Relaxed structures: Fm-3m TiN(100) on F-43m InAs(100)

4 cells of TiN(100) on 2 of InAs(100), with [01-1] along [001]; the film is strained by +1.7% and +1.7% in the plane and −0.4% along its normal. The learned potential PET-MAD placed the film on the substrate, for up to three pairs of terminations. DFT then relaxed up to 6 Å on each side of the interface, with the rest of the substrate held and the rest of the film rigid, and the same atoms of each slab alone.

The interface (16 As, 16 In, 24 N and 24 Ti atoms), relaxed in r2SCAN+rVV10:
80
Lattice="4.3047 4.3047 0 -4.3047 4.3047 0 0 0 48" pbc="T T F"
In -4.298 4.301 6.55
As -1.806 4.308 6.675
As 1.816 4.307 6.675
In -2.152 2.154 8.274
In 2.153 2.156 8.276
As 0 2.145 9.81
As 0 6.464 9.812
In 0 0 11.32
In 0 4.305 11.32
As -2.152 4.305 12.842
As 2.152 4.305 12.842
In -2.152 2.152 14.364
In 2.152 2.152 14.364
As 0 2.152 15.886
As 0 6.457 15.886
In 0 0 17.408
In 0 4.305 17.408
As -2.152 4.305 18.93
As 2.152 4.305 18.93
In -2.152 2.152 20.452
In 2.152 2.152 20.452
As 0 2.152 21.974
As 0 6.457 21.974
In 0 0 23.496
In 0 4.305 23.496
As -2.139 4.301 25.02
As 2.138 4.302 25.02
In 2.15 2.149 26.567
In 2.15 6.453 26.567
As -0.002 1.784 28.12
As -0.002 6.813 28.121
In -0.013 4.299 28.548
Ti -0.005 2.071 30.938
N -0.005 4.297 30.872
N -2.158 6.45 30.917
N 2.147 6.449 30.917
Ti -0.005 6.524 30.939
N -0.005 8.602 30.936
Ti -2.184 4.297 31.018
Ti 2.173 4.297 31.019
N -0.005 2.146 32.984
N -2.152 4.297 32.984
Ti -0.006 4.297 32.989
N 2.141 4.297 32.984
Ti -2.158 6.449 33.013
N -0.005 6.449 32.984
Ti 2.147 6.449 33.013
Ti -0.006 8.602 33.037
Ti -0.005 2.146 35.079
Ti -2.159 4.298 35.079
N -0.006 4.297 35.107
Ti 2.148 4.297 35.079
N -2.157 6.45 35.117
Ti -0.005 6.447 35.079
N 2.148 6.45 35.118
N -0.006 8.601 35.126
N -0.003 2.145 37.184
N -2.155 4.297 37.184
Ti -0.006 4.298 37.21
N 2.15 4.297 37.184
N -0.003 6.449 37.184
Ti -2.158 6.45 37.21
Ti 2.147 6.45 37.21
Ti -0.005 8.602 37.21
Ti -0.004 2.143 39.28
Ti -2.157 4.296 39.28
N -0.003 4.295 39.3
Ti 2.148 4.296 39.28
N -2.155 6.448 39.3
Ti -0.004 6.448 39.28
N 2.149 6.448 39.3
N -0.003 8.6 39.3
Ti -0.002 4.295 41.264
Ti -2.155 6.447 41.264
Ti 2.15 6.447 41.264
Ti -0.002 8.599 41.264
N -0.001 2.145 41.429
N -2.154 4.297 41.429
N 2.151 4.297 41.429
N -0.001 6.45 41.429

The strained slab of Fm-3m TiN(100) alone (24 N and 24 Ti atoms), relaxed in r2SCAN+rVV10:
48
Lattice="4.3047 4.3047 0 -4.3047 4.3047 0 0 0 24" pbc="T T F"
N -0.004 4.297 6.726
N -2.157 6.45 6.726
N 2.148 6.45 6.726
N -0.005 8.602 6.726
Ti -0.005 2.145 6.882
Ti -2.157 4.297 6.881
Ti 2.147 4.297 6.882
Ti -0.005 6.449 6.882
N -0.005 2.145 8.844
N -2.157 4.297 8.844
N 2.148 4.298 8.844
N -0.005 6.45 8.844
Ti -0.005 4.297 8.878
Ti -2.157 6.45 8.878
Ti 2.148 6.45 8.877
Ti -0.004 8.603 8.878
Ti -0.005 2.145 10.931
Ti -2.157 4.297 10.93
Ti 2.148 4.298 10.93
Ti -0.004 6.45 10.93
N -0.004 4.298 10.975
N -2.157 6.45 10.975
N 2.148 6.45 10.975
N -0.004 8.602 10.975
N -0.003 2.146 13.038
N -2.155 4.298 13.038
N 2.149 4.298 13.038
N -0.003 6.45 13.038
Ti 2.147 2.146 13.064
Ti -0.006 4.299 13.064
Ti 4.299 4.299 13.064
Ti 2.147 6.451 13.064
Ti -0.004 2.144 15.135
Ti -2.157 4.297 15.135
Ti 2.148 4.297 15.135
Ti -0.004 6.449 15.135
N -0.003 4.296 15.154
N -2.155 6.449 15.154
N 2.149 6.449 15.154
N -0.003 8.601 15.154
Ti -0.002 4.295 17.118
Ti -2.155 6.448 17.118
Ti 2.15 6.448 17.118
Ti -0.002 8.6 17.118
N -0.002 2.146 17.283
N -2.154 4.298 17.283
N 2.151 4.298 17.283
N -0.002 6.451 17.283

The interface (16 As, 16 In, 24 N and 24 Ti atoms), relaxed in r2SCAN+rVV10:
80
Lattice="4.3047 4.3047 0 -4.3047 4.3047 0 0 0 50.4" pbc="T T F"
As 2.148 4.309 6.868
In 2.151 2.656 8.784
In 2.152 5.948 8.798
As 0.004 2.158 10.238
As -0.005 6.462 10.237
In -4.281 4.311 11.786
In -0.024 4.31 11.785
As -2.152 4.305 13.298
As 2.152 4.305 13.298
In -2.152 2.152 14.82
In 2.152 2.152 14.82
As 0 2.152 16.342
As 0 6.457 16.342
In 0 0 17.863
In 0 4.305 17.863
As -2.152 4.305 19.385
As 2.152 4.305 19.385
In -2.152 2.152 20.907
In 2.152 2.152 20.907
As 0 2.152 22.429
As 0 6.457 22.429
In 0 0 23.951
In 0 4.305 23.951
As -2.152 4.305 25.473
As 2.152 4.305 25.473
In -2.152 2.184 27.006
In -2.152 6.426 26.993
As 0.009 2.121 28.529
As -0.008 6.425 28.529
In 0.535 4.264 30.033
In 3.772 4.264 30.034
As -2.151 4.771 31.114
N -0.011 2.225 33.02
Ti 2.157 2.291 33.043
N -2.148 4.332 33.032
N 2.156 4.367 33.04
N 0.019 6.53 33.02
Ti -0.054 0.058 33.059
Ti -2.149 2.154 33.115
Ti 0.062 4.36 33.06
N -0.002 0.068 35.097
N -2.149 2.214 35.086
Ti 0.019 2.221 35.119
N 2.156 2.215 35.077
Ti -2.148 4.374 35.103
N 0.012 4.373 35.098
Ti 2.158 4.375 35.145
Ti -0.013 6.526 35.119
Ti 0.016 0.066 37.193
Ti -2.148 2.22 37.184
N 0.005 2.217 37.223
Ti 2.158 2.212 37.192
N -2.149 4.371 37.204
Ti -0.009 4.369 37.194
N 2.156 4.365 37.234
N 0.004 6.522 37.223
N 0.006 0.064 39.292
N -2.146 2.216 39.292
Ti 0.004 2.217 39.318
N 2.158 2.216 39.292
Ti -2.149 4.369 39.318
N 0.006 4.368 39.292
Ti 2.156 4.369 39.318
Ti 0.004 6.521 39.318
Ti 0.005 0.062 41.389
Ti -2.148 2.215 41.389
N 0.006 2.215 41.408
Ti 2.157 2.215 41.389
N -2.146 4.367 41.408
Ti 0.005 4.367 41.389
N 2.158 4.367 41.408
N 0.006 6.519 41.408
Ti 0.007 2.214 43.372
Ti -2.146 4.366 43.372
Ti 2.159 4.366 43.372
Ti 0.007 6.518 43.372
N 0.008 0.064 43.537
N -2.145 2.216 43.537
N 2.16 2.216 43.537
N 0.008 4.369 43.537
